Relaxed surfaces of ZnRuBe4 (F-43m)

Miller indices refer to the conventional cell with roughly a = 6.1 Å. A slab's termination, or an adsorbate's site, needn't be the most stable one. Unless it was free, the lattice is the bulk crystal's, which may come from another functional.

A (111) slab (12 Be, 3 Ru and 3 Zn atoms), relaxed in r2SCAN with the first 9 atoms held:
18
Lattice="4.3193 0 0 -2.1597 3.7406 0 0 0 23.6723" pbc="T T F"
Be 0 1.231 6.126
Be -1.094 3.125 6.126
Be 1.094 3.125 6.126
Ru 2.16 1.247 7.009
Be 0 2.494 7.762
Zn 0 0 8.213
Be 2.16 0.015 9.487
Be 1.093 1.863 9.487
Be 3.227 1.863 9.487
Ru 0 0 10.835
Be 2.16 1.247 11.245
Zn 0 2.494 11.754
Be 1.072 0.619 13.01
Be 3.247 0.619 13.01
Be 2.16 2.503 13.01
Ru 0 2.494 14.423
Be 0 0 14.818
Zn 2.16 1.247 15.077

A (111) slab with CO added as an adsorbate (36 Be, 1 C, 1 O, 9 Ru and 9 Zn atoms), relaxed in r2SCAN with the first 27 atoms held:
56
Lattice="0 7.4813 0 -6.479 3.7406 0 0 0 23.6723" pbc="T T F"
Be 0 1.231 6.126
Be -5.413 3.125 6.126
Be -3.226 3.125 6.126
Be -1.094 3.125 6.126
Be -2.16 4.972 6.126
Be -5.385 6.866 6.126
Be -3.253 6.866 6.126
Be -1.066 6.866 6.126
Be -4.319 8.712 6.126
Ru -2.16 1.247 7.009
Ru -4.319 4.988 7.009
Ru 0 4.988 7.009
Be -4.319 2.494 7.762
Be 0 2.494 7.762
Be -2.16 6.234 7.762
Zn 0 0 8.213
Zn -2.16 3.741 8.213
Zn -4.319 7.481 8.213
Be -3.227 1.863 9.487
Be -1.093 1.863 9.487
Be -4.319 3.756 9.487
Be 0 3.756 9.487
Be -5.386 5.603 9.487
Be -3.252 5.603 9.487
Be -1.067 5.603 9.487
Be -2.16 7.496 9.487
Be -5.412 9.344 9.487
Ru -2.16 3.749 10.837
Ru -4.312 7.477 10.837
Ru -0.007 7.477 10.837
Be -4.306 4.995 11.249
Be -0.013 4.995 11.249
Be -2.16 8.713 11.249
Zn -4.319 2.494 11.738
Zn 0 2.494 11.739
Zn -2.16 6.234 11.828
Be -1.068 0.626 13.022
Be -2.16 2.508 13.007
Be -5.411 4.357 13.007
Be -3.235 4.353 13.022
Be -1.084 4.353 13.022
Be -4.327 6.244 13.022
Be -5.387 8.098 13.007
Be -3.251 8.107 13.022
Be -6.471 9.984 13.022
Ru -4.319 2.494 14.382
Ru 0 2.494 14.382
Ru -2.159 6.234 14.645
Be -2.16 3.72 14.847
Be -6.461 3.751 14.847
Be -4.337 7.491 14.847
Zn -2.159 1.282 15.111
Zn -4.35 4.97 15.111
Zn -6.448 8.71 15.112
C -2.16 6.235 16.528
O -2.16 6.235 17.681
